Relaxed crystal structures

CdAlBiTe (R3m), relaxed in PBEsol:
{"group": "R3m", "cell": {"a": 4.523, "c": 22.313}, "sites": [["Cd", "3a", 0, 0, 0], ["Al", "3a", 0, 0, 0.4996], ["Bi", "3a", 0, 0, 0.1274], ["Te", "3a", 0, 0, 0.6188]]}
